Computed properties of Zr2Ni2GeSb (I-42d)

The starting structure is a guess, made by putting other elements into another crystal's structure, and relaxing or resizing it with learned potentials.

We optimised the atoms and lattice with plane-wave r2SCAN in our DFT code, keeping the symmetry. We then ran the hybrid HSE06 (our DFT code) on the result. For comparison we relaxed it with PBEsol (our DFT code) and the machine-learned potential SevenNet-l3i5.

Computing times, on virtual CPUs of a shared AMD EPYC server
Method | k-points | One run
r2SCAN (our DFT code) | 8×8×8 | 2.8 min on 2 CPUs
r2SCAN (VASP) | 8×8×8 | not given
PBEsol (our DFT code) | 8×8×8 | 1.7 min on 4 CPUs
r2SCAN+rVV10 (our DFT code) | 8×8×8 | 1.9 min on 2 CPUs
HSE06 (our DFT code) | 8×8×8 | 2 min on 16 CPUs
HISS (our DFT code) | 8×8×8 | 2.7 min on 16 CPUs
SevenNet-l3i5 | n/a | under 1 s on 1 CPU
One run is the wall time to compute the 12-atom cell from scratch, at fixed geometry with those k-points, plus any analysis of its bands, orbitals and charges, which differs between methods.

The properties listed below are for a state with no moment on Ni. HSE06 tends to make a metal's bands too wide and its moments too large, so a GGA is often nearer to measurement. The density of states is a broadened average over interpolated bands, and can be 20% or more from the value at the Fermi level itself.

The crystal is tetragonal (I-42d). Its primitive cell in extended XYZ format, in Å:
12
Lattice="2.9982 2.9982 5.9747 -2.9982 -2.9982 5.9747 2.9982 -2.9982 -5.9747" pbc="T T T"
Ni 4.497 -1.466 -1.494
Ni 1.532 -1.499 7.468
Ni -1.499 -1.532 4.481
Ni 1.466 -1.499 1.494
Ge 0 -2.998 2.987
Ge 0 0 0
Zr 0 -2.998 5.912
Zr 0 -2.998 0.063
Zr 0 0 9.025
Zr 0 0 2.924
Sb 2.998 0 2.987
Sb 0 0 5.975

Property | r2SCAN | HSE06 | PBEsol | SevenNet-l3i5
Formation energy (eV/atom) | −0.774 | n/a | −0.758 | −0.725
Volume per atom (Å³) | 17.90 | n/a | 17.53 | 18.57
Bulk modulus (GPa) | n/a | n/a | n/a | 137
Density of states within 0.4 eV of E_F (states/eV per atom) | 0.39 | 0.30 | 0.40 | n/a
Highest phonon at Γ (cm⁻¹) | n/a | n/a | 257 | 244

It has no band gap in r2SCAN, and the states at the Fermi level are mainly Zr d and Ni d. It has none in HSE06 or HISS either.

At 0 K, PBEsol finds no imaginary vibration at the zone centre.